Relaxed point defects in AgZnInSe3 (Cm)

Each is one defect in a periodic cell, named by the atoms that it adds and removes. Nearby atoms may have rearranged, and its site needn't be the most stable one. Unless it was free, the lattice is the bulk crystal's, which may come from another functional.

One interstitial Fe atom (Ag8FeIn8Se24Zn8, charge -3, atomic moments summing to 1.2 μB), loosely relaxed in r2SCAN+rVV10:
49
Lattice="2.5666 8.2635 -5.4067 2.5666 -8.2635 -5.4067 -11.2947 0 -5.3571" pbc="T T T"
Zn -2.403 0.035 -14.327
In -5.579 2.491 -12.927
Fe -6.85 4.681 -12.72
In -5.543 -1.995 -12.586
In 1.376 -0.127 -12.472
Se -5.975 0.235 -11.311
Se -6.134 -4.141 -11.15
Se 0.803 2.072 -11.103
Ag -1.694 -1.939 -10.75
Ag -8.511 -0.051 -10.772
Ag -1.844 2.402 -10.84
Se -6.936 3.751 -10.582
Ag -8.827 -4.209 -10.434
Se -3.031 4.555 -9.959
Se 4.53 1.6 -9.77
Se -2.38 -4.163 -9.486
Se -2.373 0.231 -9.432
Se 4.302 -2.051 -9.341
Zn -4.797 0.238 -9.164
Zn -4.756 -4.129 -9.068
Se -9.271 -2.027 -9.14
Zn 2.267 1.988 -9.057
Zn -5.195 4.158 -8.986
Zn 1.925 -2.046 -8.941
Se -5.16 -1.909 -8.083
In -0.95 4.008 -7.928
Se -5.506 -6.13 -7.83
Se 2.062 4.102 -7.824
Se 1.422 0.026 -7.709
Se -5.478 2.072 -7.66
Se 1.443 -4.145 -7.65
Se -5.564 6.244 -7.648
In -1.111 -4.188 -7.278
In -1.128 0.104 -7.183
In -8.053 1.984 -7.174
In -7.219 -2.675 -6.61
Se -1.678 -2.082 -5.795
Se -8.37 -0.178 -5.771
Ag -10.922 -0.505 -5.689
Se -1.647 2.142 -5.697
Se -1.68 6 -5.739
Ag -4.247 -1.597 -5.633
Ag -4.21 1.908 -5.395
Ag 1.637 3.966 -5.209
Se -5.114 0.048 -3.809
Se 1.665 1.768 -3.83
Zn -0.357 -2.047 -3.71
Zn -0.698 1.974 -3.438
Se -1.263 -0.154 -2.37

One interstitial Fe atom (Ag8FeIn8Se24Zn8, charge -1, atomic moments summing to 1.4 μB), loosely relaxed in r2SCAN+rVV10:
49
Lattice="2.5666 8.2635 -5.4067 2.5666 -8.2635 -5.4067 -11.2947 0 -5.3571" pbc="T T T"
Se -6.764 2.055 -14.684
Se -6.866 -1.992 -14.636
In -5.275 2.399 -12.587
In -5.42 -1.972 -12.531
Se -6.071 -4.074 -11.071
Se -5.921 0.183 -11.124
Se 0.948 2.059 -11.126
Se 0.951 -2.088 -11.04
Ag -1.631 1.74 -10.962
Ag -8.495 0.262 -10.932
Se -6.437 4.187 -10.822
Ag -8.711 -4.126 -10.703
Ag -1.616 -1.996 -10.736
Se -2.87 3.809 -9.78
Se -2.359 -4.191 -9.466
Se -2.529 -0.036 -9.278
Zn -4.706 -4.245 -9.009
Zn 2.068 -2.035 -8.866
Zn -4.903 0.069 -8.901
Zn 2.17 2.098 -8.937
Zn -5.085 4.054 -8.781
Se -5.321 -6.35 -7.914
Se -5.413 -2.175 -7.836
Se 1.411 0.057 -7.762
Se 1.452 4.152 -7.849
Se 1.47 -4.148 -7.728
Se -5.441 6.183 -7.626
Se -5.535 1.992 -7.531
In -1.248 4.195 -7.545
In -8.316 -2.079 -7.436
In -1.072 -4.16 -7.273
In -1.113 0.024 -7.157
In -1.108 8.192 -7.162
In -8.098 2.093 -7.139
Fe -6.691 -3.617 -6.328
Se -1.742 -2.117 -5.76
Se -8.679 -0.042 -5.75
Se -1.618 2.109 -5.722
Ag -4.334 -2.286 -5.421
Ag -11.283 0 -5.372
Ag 2.194 4.201 -5.414
Ag -4.162 1.868 -5.275
Se 1.784 -1.859 -4.287
Se -4.986 -0.215 -3.955
Se 1.839 2.073 -3.935
Zn -7.374 -0.179 -3.657
Zn -0.517 -2.065 -3.613
Zn -0.531 2.03 -3.533
Se -1.146 -0.04 -2.347

One interstitial Fe atom (Ag8FeIn8Se24Zn8, charge +1, atomic moments summing to 2.9 μB), relaxed in r2SCAN+rVV10:
49
Lattice="2.5666 8.2635 -5.4067 2.5666 -8.2635 -5.4067 -11.2947 0 -5.3571" pbc="T T T"
In -5.51 -2.02 -12.628
In -5.491 2.062 -12.635
Fe -3.697 3.844 -11.814
Se -6.096 -4.088 -11.121
Se 0.907 -2.063 -11.13
Se -6.091 0.03 -11.09
Se 0.872 2.059 -11.123
Se -6.056 4.269 -11.021
Ag -8.705 -4.176 -10.779
Ag -1.671 -2.016 -10.781
Ag -1.749 2.009 -10.837
Se -2.43 -4.094 -9.401
Se 4.438 -2.081 -9.422
Se -2.52 -0.005 -9.354
Se 4.424 2.038 -9.397
Se -2.561 4.053 -9.351
Zn -4.784 -4.095 -9.061
Zn -4.87 0.066 -8.951
Zn -4.797 8.111 -9.016
Zn 2.08 -2.08 -8.94
Zn 2.063 2.035 -8.945
Zn -4.931 4.164 -8.777
Se -5.362 -6.185 -7.838
Se 1.426 -4.13 -7.754
Se -5.584 -2.102 -7.76
Se 1.403 -0.02 -7.773
Se 1.447 4.134 -7.807
Se -5.525 2.063 -7.685
Se -5.512 6.24 -7.646
In -8.176 -1.95 -7.267
In -1.109 -4.128 -7.219
In -1.129 -0.006 -7.214
In -8.073 2.114 -7.217
In -1.067 4.135 -7.221
Se -1.776 -2.072 -5.724
Se -8.67 0.062 -5.678
Se -1.697 2.077 -5.725
Ag 2.588 -0.003 -5.459
Ag 2.547 4.105 -5.465
Ag -4.414 -2.166 -5.423
Ag -4.298 2.068 -5.372
Se 1.808 -2.075 -4.062
Se -5.021 -0.036 -3.999
Se 1.867 2.053 -4.008
Zn -0.545 -2.037 -3.578
Zn -0.497 2.092 -3.557
Se -1.138 0.023 -2.378
In -3.667 0.002 -1.83
Ag -0.001 -0.018 -0.045

One interstitial Fe atom (Ag8FeIn8Se24Zn8, charge +3, atomic moments summing to 4.5 μB), relaxed in r2SCAN+rVV10:
49
Lattice="2.5666 8.2635 -5.4067 2.5666 -8.2635 -5.4067 -11.2947 0 -5.3571" pbc="T T T"
In -5.517 -2.104 -12.654
In -5.654 1.878 -12.704
Se -5.896 4.121 -11.164
Se -6.124 -4.146 -11.134
Se -6.121 -0.082 -11.067
Se 0.811 2.042 -11.136
Ag -1.705 -2.173 -10.828
Ag -8.67 4.103 -10.82
Ag -1.798 1.986 -10.745
Se 4.379 2.057 -9.5
Se -2.504 -4.152 -9.358
Se -2.452 -0.113 -9.39
Se -2.532 4.118 -9.359
Zn -4.848 -4.145 -9.074
Zn 2.083 -2.127 -8.994
Zn -4.766 0.159 -9.039
Zn 2.029 1.985 -8.998
Zn -4.768 8.062 -9.045
Zn -4.942 4.11 -8.789
Se 1.404 -4.152 -7.798
Se 1.441 -0.065 -7.812
Se 1.535 4.105 -7.833
Se -5.578 -6.144 -7.689
Se -5.58 -2.154 -7.69
Se -5.517 2.029 -7.7
Se -5.516 6.194 -7.702
In -8.222 -1.903 -7.305
In -8.084 2.077 -7.25
In -1.113 -4.153 -7.215
In -1.073 -0.04 -7.227
In -0.912 4.105 -7.132
Fe -5.999 -4.153 -6.238
Se -1.693 2.047 -5.768
Se -1.691 6.166 -5.767
Se -1.755 -2.083 -5.731
Se -8.686 0.053 -5.664
Ag 2.566 -4.141 -5.492
Ag 2.546 0.004 -5.479
Ag -4.274 2.128 -5.418
Ag -4.362 -2.014 -5.346
Se 1.806 -2.081 -4.096
Se 1.888 6.166 -4.053
Se -5.021 0.074 -3.976
Se 1.87 2.059 -4.044
Zn -0.543 -2.035 -3.587
Zn -0.502 2.077 -3.578
Se -1.131 0.014 -2.397
In -3.644 -0.005 -1.813
Ag -0.019 -0.027 -0.063
